Relaxed point defects in BeSiN2 (Pna21)

Each is one defect in a periodic cell, named by the atoms that it adds and removes. Nearby atoms may have rearranged, and its site needn't be the most stable one. Unless it was free, the lattice is the bulk crystal's, which may come from another functional.

One interstitial Au atom (AuBe32N64Si32, charge -1), loosely relaxed in r2SCAN:
129
Lattice="0 5.7414 -9.3458 0 -5.7414 -9.3458 -9.9413 5.7414 0" pbc="T T T"
N -2.053 2.136 -16.915
N -4.575 3.578 -16.941
N -7.081 4.97 -16.903
N -9.553 6.424 -16.85
Si -2.897 0.718 -16.351
Si -5.388 2.15 -16.359
Be -0.44 -0.749 -16.337
Be -7.872 3.544 -16.334
N -0.425 -0.752 -14.572
N -2.863 0.695 -14.606
N -5.36 2.163 -14.612
N -0.389 2.159 -14.584
N -7.88 3.572 -14.564
N -2.9 3.599 -14.599
N -5.398 5.005 -14.591
N -7.886 6.371 -14.5
Si -4.539 3.593 -14.053
Si -2.055 -0.724 -14.006
Be -4.536 0.694 -14.045
Be -7.049 2.126 -14.027
Be -2.072 2.145 -14.006
Si -9.533 3.566 -14.038
Si -7.024 4.982 -13.981
Be -9.536 6.432 -13.96
N -2.08 -0.707 -12.262
N -4.523 0.684 -12.314
N -9.577 3.554 -12.306
N -4.571 3.574 -12.328
N -7.027 5.014 -12.262
N -2.104 5.03 -12.273
N -4.518 6.501 -12.271
N -7.033 2.08 -12.249
N -2.068 2.125 -12.233
N -9.507 6.455 -12.2
N -7.024 7.842 -12.22
N -9.559 9.292 -12.24
Si -7.914 0.631 -11.788
Si -5.338 2.111 -11.797
Be -7.921 3.601 -11.773
Si -0.432 -3.605 -11.706
Be -2.893 -2.155 -11.671
Be -5.388 -0.73 -11.685
Be -0.415 -0.732 -11.671
Si -2.909 0.704 -11.681
Si -0.43 2.125 -11.655
Be -5.33 5.068 -11.698
Be -2.93 3.587 -11.644
Si -7.851 6.416 -11.621
N -8.12 0.256 -10.154
N -5.177 2.157 -10.12
N -7.995 3.762 -10.111
N -0.413 -3.585 -9.954
N -5.231 5.257 -10.003
N -2.909 -2.129 -9.902
N -5.428 -0.729 -9.899
N -0.451 -0.736 -9.904
N -2.899 0.687 -9.937
N -0.421 2.126 -9.915
Be -6.506 3.061 -9.875
N -2.971 3.617 -9.876
N -0.497 4.92 -9.905
N -7.802 6.394 -9.882
N -2.827 6.471 -9.932
N -5.348 7.951 -9.927
N -7.886 9.208 -9.881
Be -9.676 0.597 -9.391
Be -4.579 0.746 -9.367
Si -9.534 3.602 -9.378
Be -4.486 6.558 -9.366
Be -2.061 -3.586 -9.347
Si -4.548 -2.129 -9.345
Si -7.073 -0.841 -9.342
Si -2.075 -0.711 -9.344
Be -2.133 2.168 -9.345
Si -4.693 3.699 -9.294
Si -6.84 4.947 -9.279
Si -2.116 4.993 -9.334
Be -9.493 6.423 -9.337
Be -7.037 7.822 -9.332
Si -9.538 9.274 -9.34
Au -7.609 1.719 -8.955
N -2.102 -0.7 -7.598
N -4.574 0.758 -7.568
N -2.076 2.126 -7.57
N -9.543 3.56 -7.606
N -2.097 5.036 -7.584
N -9.519 6.456 -7.562
N -4.529 6.492 -7.565
N -7.028 7.86 -7.553
N -9.558 9.287 -7.589
N -4.53 3.586 -7.525
N -7.049 5.044 -7.528
N -7.041 2.171 -7.103
Si -0.42 -3.601 -6.99
Be -2.892 -2.154 -7.015
Be -5.399 -0.72 -7.005
Be -0.417 -0.736 -7.01
Si -2.923 0.716 -7.015
Si -0.438 2.127 -7.023
Be -2.893 3.589 -6.991
Be -5.367 5.016 -6.971
Si -7.877 6.452 -7
Si -7.898 0.632 -6.871
Si -5.351 2.186 -6.92
Be -7.872 3.627 -6.907
N -2.879 0.689 -5.268
N -0.406 2.153 -5.281
N -0.431 -0.757 -5.237
N -5.314 2.165 -5.18
N -7.904 3.614 -5.169
N -2.89 3.604 -5.213
N -5.377 4.993 -5.231
N -7.855 6.431 -5.248
Si -2.069 -0.727 -4.674
Be -4.537 0.725 -4.652
Be -2.075 2.144 -4.674
Si -7.02 5.004 -4.687
Be -9.555 6.447 -4.698
Be -7.041 2.125 -4.643
Si -9.531 3.581 -4.637
Si -4.523 3.592 -4.636
N -7.035 4.987 -2.963
N -9.562 6.462 -2.963
N -2.069 2.133 -2.909
N -4.566 3.579 -2.897
Be -0.442 -0.748 -2.327
Si -2.897 0.718 -2.331
Si -5.382 2.15 -2.326
Be -7.864 3.539 -2.324

One interstitial Au atom (AuBe32N64Si32, charge -3), loosely relaxed in r2SCAN:
129
Lattice="0 5.7414 -9.3458 0 -5.7414 -9.3458 -9.9413 5.7414 0" pbc="T T T"
N -9.627 6.298 -17.031
N -1.993 2.132 -16.896
N -4.537 3.586 -16.935
N -7.138 4.93 -16.759
Be -0.427 -0.768 -16.393
Si -2.833 0.745 -16.356
Si -5.388 2.197 -16.371
Be -7.893 3.616 -16.306
N -0.431 -0.755 -14.58
N -2.876 0.684 -14.603
N -5.355 2.16 -14.615
N -2.901 3.602 -14.581
N -5.385 4.992 -14.559
N -0.47 2.146 -14.528
N -7.891 3.568 -14.53
N -7.865 6.415 -14.522
Si -2.064 -0.734 -14.019
Be -4.546 0.704 -14.016
Be -7.041 2.142 -14.023
Be -2.087 2.134 -14.001
Si -9.526 3.579 -14.018
Si -4.54 3.584 -14.04
Si -7.04 5.004 -14.035
Be -9.536 6.46 -13.992
N -2.097 -0.706 -12.27
N -4.542 0.724 -12.264
N -7.028 2.129 -12.273
N -9.561 3.576 -12.275
N -4.561 3.569 -12.307
N -7.054 5.042 -12.271
N -2.106 5.044 -12.27
N -2.083 2.125 -12.226
N -9.546 6.483 -12.244
N -4.538 6.484 -12.236
N -7.02 7.894 -12.229
N -9.613 9.32 -12.18
Si -0.42 -3.586 -11.688
Be -2.905 -2.149 -11.673
Be -5.409 -0.712 -11.659
Be -0.417 -0.715 -11.678
Si -7.899 0.7 -11.737
Si -2.916 0.709 -11.673
Si -5.376 2.152 -11.731
Be -7.869 3.606 -11.699
Be -2.894 3.587 -11.685
Be -5.36 5.02 -11.713
Si -7.89 6.485 -11.738
Si -0.449 2.143 -11.639
N -7.959 0.708 -10.06
N -0.395 -3.548 -9.954
N -5.299 2.192 -10.028
N -7.877 3.669 -9.95
N -5.331 5.017 -9.986
N -7.882 6.523 -10.021
N -2.907 -2.122 -9.899
N -5.389 -0.694 -9.885
N -0.421 -0.718 -9.928
N -2.858 0.703 -9.933
N -0.388 2.176 -9.907
N -2.873 3.611 -9.946
N -0.446 4.995 -9.939
N -2.859 6.454 -9.933
N -5.354 7.937 -9.923
N -7.851 9.449 -9.871
Be -7.03 2.111 -9.514
Si -6.988 5.149 -9.474
Be -9.557 0.692 -9.388
Si -4.512 3.587 -9.386
Be -9.515 6.477 -9.363
Be -2.04 -3.581 -9.312
Si -4.558 -2.109 -9.333
Si -2.048 -0.713 -9.338
Be -4.552 0.719 -9.323
Be -2.057 2.157 -9.338
Si -9.508 3.612 -9.341
Si -2.057 5.021 -9.346
Be -4.534 6.485 -9.346
Be -7.06 8.008 -9.341
Si -9.477 9.361 -9.345
Si -6.989 -0.437 -9.115
N -6.72 1.296 -8.149
N -6.789 5.662 -7.885
N -4.419 3.513 -7.664
N -2.051 -0.702 -7.593
N -4.442 0.648 -7.553
N -2.038 2.113 -7.571
N -9.677 3.616 -7.632
N -2.104 5.021 -7.601
N -9.497 6.485 -7.579
N -4.448 6.562 -7.578
N -9.572 9.292 -7.596
N -7.041 8.042 -7.536
Au -6.805 3.732 -7.321
Si -5.446 1.992 -7.079
Si -0.273 -3.685 -6.987
Be -2.84 -2.172 -7.016
Be -5.427 -0.74 -6.98
Be -0.404 -0.735 -7.012
Si -2.863 0.698 -6.993
Si -8.011 0.908 -6.984
Si -0.415 2.144 -7.021
Be -2.874 3.563 -7.025
Be -5.201 5.184 -7.006
Si -7.858 6.607 -7.043
Be -8.445 3.007 -6.545
N -0.395 2.158 -5.269
N -7.842 6.423 -5.298
N -0.434 -0.753 -5.214
N -2.853 0.695 -5.246
N -5.327 2.092 -5.241
N -2.9 3.589 -5.233
N -5.366 5.003 -5.228
N -7.99 3.564 -4.996
Si -2.067 -0.724 -4.667
Be -4.545 0.706 -4.66
Be -2.068 2.144 -4.67
Si -4.552 3.541 -4.694
Si -7.048 4.99 -4.698
Be -9.54 6.445 -4.693
Be -7.05 2.117 -4.645
Si -9.612 3.564 -4.555
N -9.543 6.482 -2.953
N -2.064 2.138 -2.899
N -4.576 3.57 -2.927
N -7.049 5.049 -2.95
Be -0.44 -0.719 -2.311
Si -2.905 0.724 -2.33
Si -5.392 2.159 -2.325
Be -7.854 3.637 -2.267

One interstitial Au atom (AuBe32N64Si32, charge -2, atomic moments summing to 0.5 μB), loosely relaxed in r2SCAN:
129
Lattice="0 5.7414 -9.3458 0 -5.7414 -9.3458 -9.9413 5.7414 0" pbc="T T T"
N -9.611 6.325 -17.019
N -1.996 2.131 -16.893
N -4.539 3.584 -16.946
N -7.1 5.04 -16.891
Be -0.42 -0.753 -16.391
Si -2.836 0.743 -16.352
Si -5.378 2.187 -16.376
Be -7.863 3.67 -16.352
N -0.429 -0.745 -14.586
N -2.887 0.683 -14.599
N -5.361 2.166 -14.622
N -7.882 3.595 -14.568
N -2.908 3.607 -14.581
N -5.391 5.004 -14.586
N -0.487 2.146 -14.506
N -7.865 6.419 -14.525
Si -2.06 -0.726 -14.018
Be -4.557 0.708 -14.026
Be -2.104 2.137 -13.991
Be -7.041 2.152 -14.024
Si -9.523 3.589 -14.032
Si -4.547 3.59 -14.045
Si -7.034 5.013 -14.03
Be -9.545 6.464 -13.98
N -2.097 -0.705 -12.271
N -4.549 0.719 -12.27
N -7.029 2.128 -12.267
N -9.562 3.574 -12.294
N -4.569 3.571 -12.308
N -7.049 5.044 -12.278
N -2.109 5.042 -12.264
N -4.533 6.497 -12.265
N -2.094 2.125 -12.216
N -9.54 6.478 -12.233
N -7.022 7.883 -12.232
N -9.617 9.313 -12.17
Si -0.415 -3.585 -11.687
Be -2.895 -2.153 -11.68
Be -5.401 -0.717 -11.677
Be -0.418 -0.72 -11.681
Si -7.884 0.709 -11.702
Si -2.922 0.704 -11.675
Si -5.377 2.152 -11.728
Be -7.879 3.603 -11.715
Be -2.907 3.586 -11.669
Be -5.351 5.031 -11.724
Si -7.887 6.469 -11.718
Si -0.458 2.132 -11.639
N -0.385 -3.561 -9.952
N -7.876 0.676 -9.985
N -5.303 2.16 -10.012
N -7.912 3.663 -10.012
N -5.301 5.056 -10.01
N -7.86 6.495 -9.994
N -2.901 -2.132 -9.906
N -5.405 -0.727 -9.899
N -0.431 -0.717 -9.936
N -2.875 0.69 -9.934
N -0.404 2.155 -9.904
N -2.904 3.606 -9.921
N -0.443 4.989 -9.928
N -2.851 6.455 -9.935
N -5.352 7.928 -9.934
N -7.885 9.368 -9.909
Be -6.955 2.041 -9.464
Si -6.951 5.108 -9.467
Be -9.549 0.691 -9.363
Si -9.516 3.614 -9.362
Si -4.566 3.598 -9.354
Be -9.514 6.458 -9.356
Be -4.518 6.487 -9.352
Be -2.032 -3.59 -9.31
Si -4.542 -2.132 -9.341
Si -7.051 -0.692 -9.27
Si -2.049 -0.719 -9.344
Be -4.542 0.705 -9.343
Be -2.077 2.151 -9.336
Si -2.068 5.016 -9.344
Be -7.048 7.938 -9.349
Si -9.521 9.331 -9.347
N -6.717 1.661 -7.853
N -6.794 5.583 -7.783
N -2.045 -0.711 -7.598
N -4.423 0.646 -7.574
N -2.025 2.11 -7.568
N -4.397 3.506 -7.606
N -9.692 3.634 -7.644
Au -6.912 3.64 -7.593
N -2.092 5.025 -7.597
N -9.488 6.484 -7.574
N -4.454 6.544 -7.581
N -7.032 8.029 -7.56
N -9.555 9.298 -7.603
Si -0.279 -3.663 -6.967
Be -2.838 -2.174 -7.012
Be -5.415 -0.721 -7.021
Be -0.407 -0.726 -7.011
Si -2.836 0.685 -7
Si -5.25 2.039 -7.027
Si -0.402 2.145 -7.017
Be -2.832 3.574 -7.006
Be -5.245 5.16 -6.997
Si -7.863 6.609 -7.014
Si -8.036 0.947 -6.935
Be -8.501 3.106 -6.499
N -2.86 0.698 -5.253
N -5.349 2.138 -5.273
N -0.388 2.161 -5.268
N -7.851 6.44 -5.276
N -0.438 -0.746 -5.204
N -2.897 3.595 -5.227
N -5.399 4.999 -5.247
N -7.991 3.587 -4.987
Si -2.074 -0.722 -4.661
Be -4.549 0.713 -4.674
Be -2.063 2.148 -4.668
Si -4.55 3.573 -4.692
Si -7.06 5.006 -4.68
Be -9.537 6.448 -4.674
Be -7.074 2.131 -4.638
Si -9.623 3.565 -4.544
N -2.057 2.136 -2.903
N -4.578 3.574 -2.936
N -7.056 5.046 -2.929
N -9.527 6.475 -2.916
Be -0.444 -0.722 -2.302
Si -2.904 0.727 -2.332
Si -5.388 2.158 -2.335
Be -7.877 3.603 -2.32

One interstitial Au atom (AuBe32N64Si32, atomic moments summing to 0.6 μB), loosely relaxed in r2SCAN:
129
Lattice="0 5.7414 -9.3458 0 -5.7414 -9.3458 -9.9413 5.7414 0" pbc="T T T"
N -2.062 2.117 -16.919
N -4.584 3.555 -16.943
N -7.089 5.004 -16.916
N -9.541 6.443 -16.887
Si -5.401 2.136 -16.357
Be -0.423 -0.738 -16.332
Si -2.906 0.706 -16.344
Be -7.883 3.567 -16.338
N -0.432 -0.755 -14.569
N -2.883 0.687 -14.601
N -5.364 2.153 -14.618
N -0.398 2.155 -14.592
N -7.888 3.575 -14.575
N -2.893 3.592 -14.614
N -5.403 4.995 -14.595
N -7.897 6.386 -14.538
Si -4.532 3.582 -14.069
Si -2.062 -0.727 -14
Be -4.557 0.699 -14.015
Be -7.059 2.12 -14.035
Be -2.076 2.138 -14.013
Si -9.533 3.566 -14.024
Si -7.041 4.995 -14.015
Be -9.544 6.433 -13.984
N -4.515 3.573 -12.352
N -2.098 -0.711 -12.256
N -4.56 0.725 -12.267
N -7.073 2.043 -12.296
N -9.565 3.553 -12.284
N -7.064 5.05 -12.292
N -2.095 5.022 -12.271
N -2.072 2.117 -12.238
N -4.555 6.442 -12.212
N -9.531 6.457 -12.218
N -7.032 7.859 -12.235
N -9.564 9.291 -12.244
Si -7.925 0.627 -11.774
Si -5.394 2.189 -11.762
Be -7.88 3.603 -11.773
Si -0.428 -3.612 -11.696
Be -2.9 -2.166 -11.662
Be -5.395 -0.723 -11.672
Be -0.424 -0.737 -11.669
Si -2.929 0.705 -11.678
Si -0.438 2.13 -11.664
Be -2.893 3.577 -11.694
Be -5.396 4.955 -11.723
Si -7.883 6.453 -11.683
Be -6.333 3.439 -10.31
N -8.085 0.343 -10.111
N -5.123 2.197 -10.028
N -7.95 3.851 -10.026
N -0.387 -3.587 -9.944
N -2.913 -2.152 -9.896
N -5.416 -0.753 -9.895
N -0.445 -0.744 -9.897
N -2.886 0.679 -9.928
N -0.416 2.144 -9.918
N -2.859 3.612 -9.893
N -5.447 4.905 -9.88
N -0.453 4.962 -9.901
N -2.885 6.421 -9.92
N -7.863 6.511 -9.922
N -5.363 7.882 -9.919
N -7.883 9.255 -9.887
Be -9.58 0.65 -9.353
Si -9.529 3.587 -9.351
Be -2.072 -3.598 -9.34
Si -4.555 -2.167 -9.343
Si -7.068 -0.796 -9.338
Si -2.075 -0.732 -9.34
Be -4.554 0.7 -9.331
Be -2.068 2.126 -9.336
Si -4.429 3.563 -9.262
Si -2.051 5.017 -9.322
Si -7.093 5.154 -9.266
Be -9.554 6.457 -9.337
Be -4.536 6.47 -9.329
Be -7.055 7.892 -9.33
Si -9.527 9.298 -9.34
Au -7.218 1.852 -9.087
N -2.1 -0.713 -7.595
N -2.077 2.118 -7.561
N -9.542 3.554 -7.595
N -7.076 5.045 -7.557
N -2.098 5.025 -7.578
N -9.53 6.462 -7.563
N -4.55 6.456 -7.572
N -7.042 7.857 -7.557
N -9.561 9.293 -7.589
N -4.562 0.733 -7.546
N -4.56 3.55 -7.545
N -7.032 2.18 -7.106
Si -0.423 -3.608 -6.996
Be -2.892 -2.167 -7.017
Be -5.405 -0.732 -7.006
Be -0.423 -0.741 -7.003
Si -2.914 0.698 -6.996
Si -0.438 2.137 -7.007
Be -2.879 3.576 -6.962
Be -5.377 5.006 -6.978
Si -7.901 6.464 -6.976
Si -7.906 0.681 -6.929
Si -5.354 2.14 -6.886
Be -7.898 3.605 -6.901
N -0.41 2.153 -5.267
N -7.864 6.416 -5.253
N -0.433 -0.76 -5.237
N -2.882 0.681 -5.249
N -5.306 2.145 -5.157
N -7.907 3.612 -5.175
N -2.901 3.597 -5.207
N -5.389 4.978 -5.232
Si -2.066 -0.737 -4.673
Be -7.05 2.127 -4.657
Be -2.079 2.133 -4.657
Si -7.029 4.999 -4.67
Be -9.561 6.44 -4.685
Be -4.548 0.691 -4.628
Si -9.536 3.576 -4.642
Si -4.53 3.583 -4.619
N -9.571 6.45 -2.953
N -2.077 2.116 -2.886
N -4.573 3.565 -2.881
N -7.045 4.979 -2.947
Be -0.433 -0.742 -2.326
Si -2.912 0.693 -2.329
Si -5.395 2.13 -2.326
Be -7.869 3.553 -2.323

One interstitial Au atom (AuBe32N64Si32, charge +2, atomic moments summing to 0.8 μB), loosely relaxed in r2SCAN:
129
Lattice="0 5.7414 -9.3458 0 -5.7414 -9.3458 -9.9413 5.7414 0" pbc="T T T"
N -4.531 3.575 -16.97
N -7.044 4.985 -16.957
N -2.086 2.084 -16.938
N -9.497 6.458 -16.931
Be -0.399 -0.746 -16.372
Si -2.89 0.681 -16.37
Si -5.324 2.169 -16.389
Be -7.842 3.612 -16.367
N -0.404 -0.751 -14.599
N -2.864 0.678 -14.623
N -0.386 2.137 -14.62
N -5.354 2.153 -14.637
N -7.86 3.59 -14.592
N -2.878 3.589 -14.612
N -5.368 4.991 -14.604
N -7.829 6.425 -14.622
Si -2.048 -0.738 -14.038
Be -4.526 0.709 -14.037
Be -2.071 2.121 -14.027
Be -7.009 2.189 -14.028
Si -9.498 3.596 -14.024
Si -4.524 3.575 -14.047
Si -7.004 5.009 -14.036
Be -9.51 6.43 -14.032
N -2.076 -0.718 -12.294
N -4.534 0.721 -12.277
N -7.02 2.125 -12.269
N -2.047 2.116 -12.262
N -9.526 3.56 -12.277
N -4.548 3.553 -12.308
N -7.043 5.024 -12.285
N -2.059 5.026 -12.301
N -9.504 6.467 -12.266
N -4.521 6.464 -12.281
N -7.004 7.856 -12.245
N -9.56 9.286 -12.217
Si -0.422 -3.596 -11.701
Be -2.884 -2.17 -11.712
Be -5.343 -0.728 -11.676
Be -0.408 -0.72 -11.72
Si -7.856 0.718 -11.668
Si -2.899 0.702 -11.715
Si -5.364 2.141 -11.714
Si -0.426 2.11 -11.659
Be -7.849 3.581 -11.716
Be -2.874 3.569 -11.701
Be -5.337 5.006 -11.727
Si -7.864 6.45 -11.715
N -0.388 -3.606 -9.975
N -0.425 -0.729 -9.952
N -2.874 0.697 -9.972
N -5.336 2.156 -9.976
N -5.331 4.988 -9.984
N -2.852 6.418 -9.964
N -7.837 6.453 -9.968
N -5.335 7.898 -9.958
N -2.889 -2.161 -9.949
N -5.371 -0.749 -9.921
N -7.839 0.682 -9.945
N -0.371 2.131 -9.917
N -7.864 3.612 -9.863
N -2.873 3.583 -9.932
N -0.4 4.984 -9.912
N -7.861 9.34 -9.933
Be -2.069 -3.621 -9.367
Si -4.523 -2.164 -9.372
Si -7.01 -0.736 -9.356
Si -2.083 -0.728 -9.416
Be -9.51 0.697 -9.358
Be -4.538 0.707 -9.368
Be -6.986 2.089 -9.384
Be -2.055 2.132 -9.36
Si -9.558 3.572 -9.438
Si -4.515 3.569 -9.385
Si -2.042 5.002 -9.362
Si -6.956 5.061 -9.447
Be -9.505 6.424 -9.401
Be -4.514 6.45 -9.376
Be -6.999 7.925 -9.412
Si -9.496 9.309 -9.358
N -2.155 -0.709 -7.665
N -6.885 1.896 -7.686
N -9.878 3.546 -7.725
N -6.792 5.317 -7.743
N -4.5 0.71 -7.597
N -2.022 2.106 -7.586
N -4.547 3.554 -7.631
N -2.067 5.01 -7.613
N -4.497 6.488 -7.601
N -6.966 7.998 -7.622
N -9.516 9.279 -7.606
N -9.448 6.414 -7.506
Be -0.637 -0.822 -7.212
Au -7.893 3.66 -7.051
Si -7.712 6.595 -7.148
Si -0.47 -3.664 -7.025
Be -2.898 -2.185 -7.047
Be -5.356 -0.732 -7.036
Si -7.849 0.654 -7.029
Si -2.896 0.712 -7.035
Si -5.331 2.112 -7.04
Si -0.403 2.149 -7.005
Be -2.872 3.571 -7.033
Be -5.277 5.047 -7.045
Be -9.034 5.381 -6.1
N -2.842 0.686 -5.29
N -5.346 2.155 -5.289
N -0.373 2.164 -5.256
N -2.888 3.587 -5.261
N -5.366 4.992 -5.26
N -7.869 6.359 -5.343
N -0.382 -0.78 -5.25
N -7.862 3.574 -4.965
Si -2.07 -0.733 -4.691
Be -4.536 0.703 -4.695
Be -2.071 2.146 -4.685
Si -4.521 3.567 -4.692
Be -6.985 2.084 -4.644
Si -9.551 3.49 -4.574
Si -6.945 5.025 -4.609
Be -9.563 6.577 -4.541
N -2.047 2.118 -2.93
N -4.56 3.56 -2.948
N -7.029 5.054 -2.899
N -9.499 6.467 -2.894
Si -2.888 0.701 -2.361
Si -5.359 2.135 -2.356
Be -0.408 -0.737 -2.314
Be -7.843 3.574 -2.327

One interstitial Au atom (AuBe32N64Si32, charge +4, atomic moments summing to 0.8 μB), loosely relaxed in r2SCAN:
129
Lattice="0 5.7414 -9.3458 0 -5.7414 -9.3458 -9.9413 5.7414 0" pbc="T T T"
N -4.522 3.579 -16.974
N -7.041 4.971 -16.96
N -2.078 2.096 -16.944
N -9.505 6.442 -16.933
Be -0.422 -0.763 -16.375
Si -2.892 0.68 -16.368
Si -5.32 2.184 -16.389
Be -7.852 3.616 -16.369
N -0.415 -0.748 -14.606
N -2.867 0.683 -14.625
N -0.381 2.121 -14.613
N -5.355 2.156 -14.639
N -7.863 3.592 -14.57
N -2.877 3.587 -14.61
N -5.363 4.992 -14.606
N -7.842 6.417 -14.612
Si -2.057 -0.735 -14.035
Be -4.522 0.717 -14.031
Be -2.079 2.123 -14.018
Be -6.992 2.178 -14.043
Si -9.523 3.6 -14.046
Si -4.521 3.575 -14.042
Si -6.989 5.019 -14.046
Be -9.521 6.418 -14.015
N -2.071 -0.716 -12.292
N -4.536 0.721 -12.274
N -7.019 2.116 -12.271
N -2.046 2.12 -12.262
N -9.518 3.559 -12.282
N -4.553 3.555 -12.301
N -7.042 5.017 -12.285
N -2.056 5.024 -12.299
N -9.509 6.458 -12.265
N -4.521 6.462 -12.275
N -7.011 7.86 -12.279
N -9.534 9.282 -12.258
Be -7.843 3.556 -12.1
Si -0.423 -3.597 -11.695
Be -2.882 -2.167 -11.711
Be -5.341 -0.732 -11.683
Be -0.408 -0.717 -11.721
Si -7.863 0.701 -11.677
Si -2.897 0.704 -11.714
Si -5.358 2.141 -11.709
Si -0.423 2.115 -11.672
Be -2.874 3.568 -11.698
Be -5.329 5.007 -11.723
Si -7.871 6.455 -11.731
N -0.367 -3.599 -9.964
N -7.834 0.674 -9.951
N -2.872 0.696 -9.97
N -5.347 2.153 -9.966
N -5.333 4.997 -9.968
N -2.848 6.424 -9.963
N -7.841 6.459 -9.981
N -5.341 7.898 -9.964
N -2.884 -2.161 -9.949
N -5.373 -0.75 -9.927
N -0.413 -0.735 -9.94
N -0.372 2.131 -9.926
N -2.885 3.581 -9.927
N -0.402 4.98 -9.917
N -7.866 9.337 -9.946
Be -2.079 -3.62 -9.372
Si -4.52 -2.164 -9.38
Si -7.009 -0.75 -9.365
Si -2.086 -0.727 -9.416
Be -9.509 0.683 -9.365
Be -4.532 0.696 -9.376
Be -6.952 2.013 -9.363
Be -2.059 2.132 -9.366
Si -9.6 3.575 -9.396
N -7.828 3.62 -9.415
Si -4.521 3.566 -9.378
Si -2.047 5 -9.368
Si -6.921 5.148 -9.414
Be -9.507 6.433 -9.406
Be -4.499 6.468 -9.384
Be -6.998 7.946 -9.423
Si -9.5 9.306 -9.365
N -2.14 -0.717 -7.661
N -9.865 3.539 -7.658
N -6.814 5.403 -7.682
N -4.505 0.696 -7.602
N -6.9 1.816 -7.642
N -2.036 2.106 -7.589
N -4.588 3.552 -7.622
N -2.079 5.009 -7.615
N -4.505 6.496 -7.608
N -6.962 8.031 -7.629
N -9.518 9.27 -7.605
N -9.447 6.408 -7.489
Au -7.757 3.639 -7.263
Be -0.636 -0.795 -7.144
Si -7.748 6.682 -7.103
Si -0.482 -3.71 -6.993
Be -2.9 -2.181 -7.04
Be -5.351 -0.745 -7.037
Si -7.886 0.587 -7
Si -2.893 0.707 -7.03
Si -5.304 2.088 -7.01
Si -0.424 2.15 -7.004
Be -2.876 3.573 -7.026
Be -5.259 5.053 -7.001
Be -9.014 5.393 -6.046
N -0.386 -0.777 -5.26
N -2.846 0.685 -5.287
N -5.348 2.156 -5.279
N -0.385 2.165 -5.256
N -2.891 3.588 -5.262
N -5.357 4.997 -5.261
N -7.875 6.386 -5.331
N -7.868 3.626 -5.18
Si -2.079 -0.734 -4.684
Be -4.531 0.698 -4.682
Be -6.986 2.086 -4.67
Be -2.08 2.147 -4.679
Si -4.516 3.568 -4.683
Si -9.544 3.487 -4.612
Si -6.938 5.037 -4.633
Be -9.586 6.59 -4.523
N -2.044 2.123 -2.926
N -4.559 3.562 -2.947
N -7.044 5.037 -2.931
N -9.505 6.469 -2.887
Si -2.883 0.702 -2.36
Si -5.362 2.138 -2.365
Be -0.407 -0.743 -2.323
Be -7.844 3.568 -2.341
